Relaxed structures from a DFT study of Ag on W's site at the 1/2⟨111⟩ 71° mixed dislocation in W (Im-3m)

They can include metastable forms and reference structures, such as a clean host or a free molecule. Learned potentials proposed many of the starting structures, and made any amorphous part.

The defect in the dipole's cell (AgW608), relaxed in PBEsol with the first 426 atoms held:
609
Lattice="37.532 0 -0.4553 1.2473 31.2353 0.4388 0 0 8.1959" pbc="T T T"
W 36.922 8.81 -0.157
W 33.022 10.916 -0.154
W 36.726 13.341 -0.213
W 25.342 1.913 -0.13
W 33.29 2.059 -0.055
W 29.279 4.149 -0.1
W 21.42 4.219 -0.142
W 37.208 4.397 -0.07
W 25.363 6.362 -0.116
W 33.159 6.452 -0.11
W 17.566 6.561 -0.118
W 29.231 8.595 -0.12
W 21.526 8.669 -0.101
W 25.385 10.83 -0.106
W 17.797 11.057 -0.054
W 29.192 13.066 -0.135
W 21.614 13.177 -0.065
W 37.399 0.061 0.01
W 13.908 8.953 -0.039
W 6.756 9.249 0.12
W 10.371 11.446 0.058
W 2.994 11.273 0.212
W 26.29 24.372 0.174
W 22.369 26.709 0.159
W 22.564 31.059 0.244
W 3.523 6.744 0.343
W 26.559 28.706 0.284
W 30.724 26.583 0.443
W 30.574 30.956 0.372
W 3.838 2.419 0.469
W 34.691 28.949 0.456
W 7.907 4.784 0.565
W 35.304 20.107 0.642
W 34.958 24.601 0.555
W 20.04 2.066 0.737
W 11.978 2.424 0.666
W 35.546 11.012 0.735
W 35.432 15.554 0.689
W 31.661 17.626 0.715
W 31.445 22.164 0.694
W 27.98 1.911 0.811
W 24.043 4.155 0.781
W 31.907 4.207 0.823
W 16.131 4.413 0.751
W 27.957 6.356 0.797
W 20.171 6.474 0.792
W 35.771 6.537 0.798
W 12.288 6.76 0.789
W 24.091 8.611 0.802
W 31.803 8.641 0.783
W 16.423 8.842 0.838
W 27.934 10.818 0.79
W 20.313 10.959 0.836
W 24.13 13.098 0.822
W 31.718 13.124 0.751
W 27.919 15.289 0.785
W 24.166 17.601 0.849
W 27.91 19.725 0.782
W 35.968 2.169 0.872
W 12.826 11.303 0.92
W 20.399 15.504 0.876
W 24.369 22.143 0.865
W 9.076 9.259 1.008
W 1.271 26.945 0.972
W 5.451 11.428 1.072
W 1.678 13.475 1.123
W 1.591 18.018 1.079
W 25.101 26.576 1.12
W 21.138 28.942 1.104
W 1.912 8.925 1.174
W 25.244 30.956 1.188
W 2.36 4.516 1.311
W 6.277 6.861 1.318
W 29.261 28.708 1.277
W 33.258 31.059 1.315
W 2.561 0.18 1.399
W 6.558 2.53 1.437
W 29.542 24.377 1.395
W 33.459 26.722 1.402
W 37.383 29.07 1.386
W 37.806 20.226 1.523
W 33.908 22.313 1.539
W 37.581 24.701 1.46
W 14.682 2.297 1.61
W 10.719 4.663 1.593
W 34.229 13.221 1.635
W 37.92 15.684 1.569
W 34.142 17.763 1.59
W 30.37 19.81 1.641
W 22.698 1.971 1.667
W 30.627 1.967 1.747
W 26.66 4.128 1.707
W 18.784 4.309 1.671
W 34.549 4.293 1.742
W 22.768 6.404 1.702
W 30.556 6.389 1.712
W 14.949 6.658 1.708
W 26.66 8.584 1.707
W 18.968 8.748 1.732
W 34.368 8.715 1.682
W 30.483 10.849 1.685
W 22.843 10.88 1.731
W 26.659 13.057 1.709
W 30.436 15.331 1.663
W 26.661 17.521 1.716
W 26.745 21.979 1.705
W 11.452 9.096 1.848
W 15.3 11.17 1.795
W 19.111 13.28 1.779
W 22.894 15.396 1.759
W 22.994 19.936 1.793
W 7.911 11.514 1.931
W 23.532 24.479 1.924
W 4.376 9.074 2.019
W 4.16 13.613 1.998
W 23.842 28.814 2.048
W 19.877 31.177 2.043
W 0.517 11.131 2.072
W 27.912 26.455 2.149
W 27.909 30.916 2.146
W 0.861 6.637 2.158
W 31.981 28.82 2.245
W 35.952 31.177 2.249
W 1.129 2.289 2.257
W 5.096 4.655 2.27
W 36.144 26.841 2.329
W 9.261 2.533 2.429
W 36.43 22.428 2.415
W 32.297 24.494 2.371
W 17.369 2.176 2.541
W 9.531 6.867 2.54
W 36.726 13.341 2.519
W 32.94 15.429 2.542
W 36.627 17.897 2.471
W 32.826 19.965 2.501
W 25.342 1.913 2.602
W 29.279 4.149 2.632
W 21.42 4.219 2.59
W 13.451 4.529 2.555
W 25.363 6.362 2.616
W 33.159 6.452 2.622
W 17.566 6.561 2.614
W 29.231 8.595 2.612
W 21.526 8.669 2.631
W 36.922 8.81 2.575
W 25.385 10.83 2.626
W 33.022 10.916 2.578
W 29.192 13.066 2.597
W 25.4 15.314 2.639
W 29.167 17.53 2.582
W 29.065 21.989 2.593
W 37.399 0.061 2.742
W 33.29 2.059 2.677
W 37.208 4.397 2.662
W 13.908 8.953 2.693
W 17.797 11.057 2.678
W 21.614 13.177 2.667
W 21.683 17.723 2.705
W 25.449 19.793 2.655
W 10.371 11.446 2.79
W 2.529 29.18 2.769
W 6.756 9.249 2.852
W 2.994 11.273 2.944
W 2.88 15.809 2.904
W 26.289 24.372 2.905
W 22.369 26.709 2.891
W 26.559 28.706 3.016
W 22.564 31.059 2.976
W 3.523 6.744 3.075
W 30.574 30.956 3.104
W 3.838 2.419 3.201
W 30.724 26.583 3.175
W 34.69 28.949 3.188
W 7.907 4.784 3.297
W 34.958 24.601 3.287
W 11.978 2.424 3.398
W 35.432 15.554 3.421
W 31.661 17.626 3.447
W 35.304 20.107 3.374
W 31.445 22.164 3.426
W 27.98 1.911 3.543
W 20.04 2.066 3.469
W 24.043 4.155 3.513
W 16.131 4.413 3.483
W 27.957 6.356 3.529
W 20.171 6.474 3.524
W 35.771 6.537 3.53
W 12.288 6.76 3.521
W 24.091 8.611 3.534
W 31.803 8.641 3.515
W 27.934 10.818 3.522
W 35.546 11.012 3.467
W 31.718 13.124 3.483
W 27.919 15.289 3.517
W 27.909 19.725 3.514
W 35.968 2.169 3.604
W 31.907 4.207 3.555
W 16.423 8.842 3.57
W 20.313 10.959 3.568
W 24.13 13.098 3.554
W 20.399 15.504 3.608
W 24.166 17.601 3.581
W 24.369 22.143 3.597
W 9.076 9.259 3.741
W 12.826 11.303 3.652
W 1.271 26.945 3.704
W 5.451 11.428 3.804
W 1.591 18.018 3.811
W 21.138 28.942 3.835
W 1.912 8.925 3.906
W 1.678 13.475 3.855
W 25.101 26.576 3.852
W 25.244 30.956 3.92
W 2.36 4.516 4.043
W 6.277 6.861 4.05
W 29.261 28.708 4.009
W 33.258 31.059 4.047
W 2.561 0.18 4.131
W 29.542 24.378 4.127
W 33.459 26.722 4.134
W 37.383 29.07 4.118
W 6.558 2.53 4.169
W 37.581 24.701 4.192
W 14.682 2.297 4.342
W 10.719 4.663 4.325
W 37.92 15.684 4.301
W 34.142 17.763 4.322
W 37.806 20.226 4.255
W 33.908 22.313 4.271
W 22.698 1.971 4.399
W 26.66 4.128 4.439
W 18.784 4.309 4.403
W 22.768 6.404 4.434
W 30.556 6.389 4.444
W 14.949 6.658 4.44
W 26.66 8.584 4.439
W 34.368 8.715 4.414
W 30.483 10.849 4.417
W 26.659 13.057 4.441
W 34.229 13.221 4.367
W 30.436 15.331 4.395
W 26.661 17.521 4.448
W 30.37 19.81 4.373
W 26.745 21.979 4.436
W 30.627 1.967 4.479
W 34.549 4.293 4.474
W 18.968 8.748 4.464
W 22.843 10.88 4.463
W 15.3 11.17 4.526
W 19.111 13.28 4.511
W 22.894 15.396 4.491
W 22.995 19.936 4.525
W 11.452 9.096 4.58
W 7.911 11.514 4.663
W 4.16 13.613 4.73
W 23.532 24.479 4.656
W 4.376 9.074 4.751
W 0.517 11.131 4.804
W 23.842 28.814 4.78
W 19.877 31.177 4.775
W 0.861 6.637 4.89
W 27.912 26.455 4.881
W 27.908 30.916 4.878
W 1.129 2.289 4.989
W 5.096 4.655 5.002
W 31.981 28.82 4.977
W 35.952 31.177 4.981
W 36.43 22.428 5.147
W 32.297 24.494 5.102
W 36.144 26.841 5.061
W 9.261 2.533 5.161
W 36.627 17.897 5.203
W 32.826 19.965 5.233
W 25.342 1.913 5.334
W 17.369 2.176 5.273
W 21.42 4.219 5.322
W 13.451 4.529 5.287
W 25.363 6.362 5.348
W 17.566 6.561 5.346
W 9.53 6.866 5.272
W 29.231 8.595 5.344
W 36.922 8.81 5.307
W 33.022 10.916 5.31
W 29.192 13.066 5.329
W 36.726 13.341 5.251
W 32.94 15.429 5.274
W 29.167 17.53 5.314
W 29.065 21.989 5.325
W 33.29 2.059 5.409
W 29.279 4.149 5.364
W 37.207 4.397 5.394
W 33.159 6.452 5.354
W 21.526 8.669 5.363
W 13.908 8.953 5.425
W 25.385 10.83 5.358
W 17.797 11.057 5.41
W 21.614 13.177 5.399
W 25.4 15.314 5.371
W 21.683 17.723 5.437
W 25.449 19.793 5.387
W 37.399 0.061 5.474
W 10.371 11.446 5.522
W 2.529 29.18 5.501
W 6.756 9.249 5.584
W 2.88 15.809 5.636
W 26.29 24.372 5.637
W 22.369 26.709 5.623
W 2.994 11.273 5.676
W 26.559 28.706 5.748
W 22.564 31.059 5.708
W 3.523 6.744 5.807
W 30.574 30.956 5.836
W 3.838 2.419 5.933
W 30.724 26.583 5.907
W 34.69 28.949 5.92
W 7.907 4.784 6.029
W 34.958 24.601 6.019
W 11.978 2.424 6.13
W 35.304 20.107 6.106
W 20.04 2.066 6.201
W 24.043 4.155 6.245
W 16.131 4.413 6.215
W 31.803 8.641 6.246
W 35.546 11.012 6.199
W 31.718 13.124 6.215
W 27.919 15.289 6.249
W 35.432 15.554 6.153
W 31.661 17.626 6.179
W 27.909 19.725 6.246
W 31.445 22.164 6.158
W 27.98 1.911 6.275
W 35.968 2.169 6.336
W 31.907 4.207 6.287
W 27.957 6.356 6.261
W 20.171 6.474 6.256
W 35.771 6.537 6.262
W 12.288 6.76 6.253
W 24.091 8.611 6.266
W 16.423 8.842 6.302
W 27.934 10.818 6.254
W 20.313 10.959 6.3
W 24.13 13.098 6.286
W 20.399 15.504 6.34
W 24.166 17.601 6.313
W 24.369 22.143 6.329
W 12.826 11.303 6.384
W 1.271 26.945 6.436
W 9.076 9.26 6.472
W 5.451 11.428 6.536
W 1.591 18.018 6.543
W 1.912 8.925 6.638
W 1.678 13.475 6.587
W 25.101 26.576 6.584
W 21.138 28.942 6.567
W 29.261 28.708 6.741
W 25.244 30.956 6.652
W 2.36 4.516 6.775
W 6.277 6.861 6.782
W 33.258 31.059 6.779
W 2.561 0.18 6.863
W 6.558 2.53 6.901
W 29.542 24.377 6.859
W 37.581 24.701 6.924
W 33.459 26.722 6.866
W 37.383 29.07 6.85
W 37.92 15.684 7.033
W 37.806 20.226 6.987
W 33.908 22.313 7.003
W 22.698 1.971 7.132
W 14.682 2.297 7.074
W 18.784 4.309 7.135
W 10.719 4.663 7.057
W 34.368 8.715 7.146
W 30.483 10.849 7.149
W 34.229 13.221 7.099
W 30.436 15.331 7.127
W 34.142 17.763 7.054
W 30.37 19.81 7.105
W 30.627 1.967 7.211
W 26.66 4.128 7.171
W 34.549 4.293 7.206
W 22.768 6.404 7.166
W 30.556 6.389 7.176
W 14.949 6.658 7.172
W 26.66 8.584 7.171
W 18.968 8.748 7.196
W 22.843 10.88 7.195
W 26.659 13.057 7.173
W 19.111 13.28 7.243
W 22.894 15.396 7.223
W 26.661 17.521 7.18
W 26.745 21.979 7.169
W 11.452 9.096 7.312
W 15.3 11.17 7.259
W 22.995 19.936 7.257
W 7.911 11.514 7.395
W 23.532 24.479 7.388
W 4.376 9.074 7.483
W 0.517 11.131 7.536
W 4.16 13.613 7.462
W 23.842 28.814 7.512
W 19.877 31.177 7.507
W 0.861 6.637 7.622
W 27.912 26.455 7.613
W 27.909 30.916 7.61
W 1.129 2.289 7.721
W 5.096 4.655 7.734
W 31.981 28.82 7.709
W 35.952 31.177 7.713
W 32.297 24.494 7.835
W 36.144 26.841 7.793
W 9.261 2.532 7.893
W 36.627 17.897 7.935
W 36.43 22.428 7.879
W 17.369 2.176 8.005
W 13.451 4.529 8.019
W 9.531 6.866 8.004
W 32.94 15.429 8.006
W 29.167 17.53 8.046
W 32.826 19.965 7.965
W 25.4 15.314 8.103
W 25.449 19.793 8.119
W 29.065 21.989 8.057
W 21.683 17.723 8.169
W 2.529 29.18 8.234
W 2.88 15.809 8.368
W 6.653 13.708 0.131
W 7.911 0.324 0.568
W 15.943 0.062 0.672
W 16.62 13.394 0.892
W 16.709 17.959 0.935
W 20.522 20.069 0.919
W 9.159 13.716 0.997
W 12.927 15.843 0.956
W 9.158 18.174 1.006
W 5.339 20.391 1.029
W 12.968 20.379 0.97
W 1.453 22.523 1.032
W 16.861 22.491 0.984
W 9.184 22.654 0.991
W 20.874 24.581 1.006
W 5.265 24.85 1.003
W 13.041 24.815 0.997
W 17.036 26.93 1.044
W 9.155 27.118 1.009
W 5.192 29.273 0.968
W 13.123 29.267 1.047
W 5.384 15.907 1.051
W 10.575 0.282 1.526
W 15.422 15.734 1.838
W 19.2 17.847 1.822
W 11.654 13.639 1.864
W 7.901 15.949 1.93
W 11.693 18.138 1.894
W 15.509 20.276 1.881
W 7.883 20.421 1.927
W 19.4 22.397 1.877
W 4.017 22.598 1.931
W 11.729 22.628 1.95
W 15.653 24.769 1.926
W 7.859 24.882 1.919
W 3.914 27.032 1.891
W 11.78 27.088 1.936
W 7.839 29.329 1.904
W 4.104 18.115 1.963
W 19.689 26.826 1.962
W 15.781 29.174 1.978
W 5.246 0.282 2.342
W 13.255 0.181 2.469
W 14.136 13.515 2.74
W 17.911 15.62 2.723
W 10.419 15.924 2.806
W 14.204 18.068 2.776
W 6.629 18.172 2.849
W 18.026 20.183 2.767
W 10.434 20.405 2.819
W 21.912 22.286 2.752
W 6.597 22.644 2.831
W 14.299 22.57 2.814
W 18.257 24.677 2.831
W 2.661 24.787 2.824
W 10.454 24.882 2.829
W 6.541 27.093 2.813
W 10.477 29.327 2.842
W 6.654 13.709 2.863
W 2.799 20.322 2.868
W 14.396 27.013 2.852
W 18.452 29.063 2.905
W 7.912 0.323 3.3
W 15.943 0.062 3.404
W 16.62 13.393 3.624
W 9.16 13.717 3.729
W 12.928 15.842 3.687
W 16.71 17.958 3.667
W 9.166 18.189 3.74
W 20.521 20.068 3.651
W 12.979 20.354 3.717
W 16.845 22.49 3.717
W 9.156 22.655 3.74
W 20.872 24.581 3.738
W 5.262 24.85 3.735
W 13.055 24.839 3.745
W 9.164 27.104 3.742
W 5.193 29.272 3.7
W 5.384 15.908 3.783
W 5.336 20.391 3.762
W 1.453 22.523 3.765
W 17.037 26.932 3.777
W 13.124 29.268 3.78
W 10.575 0.282 4.258
W 11.655 13.639 4.596
W 15.422 15.734 4.569
W 19.2 17.846 4.554
W 11.689 18.138 4.621
W 15.51 20.279 4.607
W 19.399 22.397 4.607
W 11.73 22.629 4.604
W 7.861 24.887 4.645
W 3.913 27.032 4.623
W 7.839 29.329 4.635
W 7.902 15.949 4.661
W 4.103 18.115 4.695
W 7.885 20.417 4.653
W 4.016 22.598 4.662
W 15.654 24.764 4.651
W 19.688 26.826 4.695
W 11.774 27.088 4.661
W 15.782 29.175 4.708
W 5.246 0.282 5.074
W 13.256 0.182 5.201
W 14.137 13.514 5.472
W 17.911 15.619 5.455
W 10.42 15.925 5.538
W 14.211 18.053 5.509
W 18.023 20.183 5.5
W 21.913 22.286 5.485
W 6.542 27.091 5.545
W 6.654 13.709 5.595
W 6.63 18.174 5.581
W 2.797 20.323 5.6
W 10.445 20.43 5.567
W 6.58 22.644 5.564
W 14.271 22.57 5.563
W 18.254 24.677 5.563
W 2.659 24.787 5.556
W 10.469 24.857 5.577
W 14.407 27.027 5.586
W 18.453 29.064 5.637
W 10.478 29.325 5.575
W 7.911 0.323 6.032
W 15.943 0.062 6.136
W 16.62 13.393 6.356
W 12.926 15.843 6.42
W 16.709 17.96 6.399
W 20.521 20.069 6.383
W 12.996 20.323 6.437
W 16.856 22.491 6.441
W 5.193 29.272 6.432
W 9.16 13.718 6.461
W 5.385 15.908 6.515
W 9.161 18.179 6.464
W 5.339 20.391 6.493
W 1.452 22.523 6.497
W 9.117 22.657 6.458
W 20.871 24.581 6.47
W 5.265 24.851 6.467
W 13.076 24.873 6.463
W 17.037 26.93 6.507
W 9.157 27.114 6.467
W 13.122 29.267 6.511
W 10.575 0.283 6.99
W 11.655 13.638 7.328
W 15.421 15.734 7.301
W 19.201 17.846 7.286
W 15.51 20.277 7.342
W 19.399 22.396 7.341
W 7.902 15.95 7.394
W 4.103 18.115 7.427
W 11.691 18.136 7.356
W 7.884 20.419 7.388
W 4.017 22.598 7.394
Ag 11.732 22.63 7.373
W 15.654 24.766 7.387
W 7.859 24.885 7.38
W 19.69 26.826 7.427
W 3.913 27.032 7.355
W 11.777 27.088 7.396
W 15.781 29.174 7.44
W 7.839 29.328 7.368
W 5.245 0.282 7.805
W 13.255 0.18 7.933
W 14.137 13.515 8.204
W 17.91 15.62 8.187
W 14.208 18.058 8.247
W 18.023 20.183 8.231
W 21.913 22.286 8.216
W 10.42 15.925 8.27
W 6.63 18.174 8.312
W 2.799 20.323 8.332
W 10.416 20.373 8.295
W 6.585 22.644 8.302
W 14.339 22.57 8.292
W 18.254 24.678 8.295
W 2.661 24.787 8.288
W 10.436 24.914 8.305
W 14.404 27.023 8.324
W 6.541 27.091 8.278
W 10.479 29.325 8.307
W 18.452 29.063 8.369
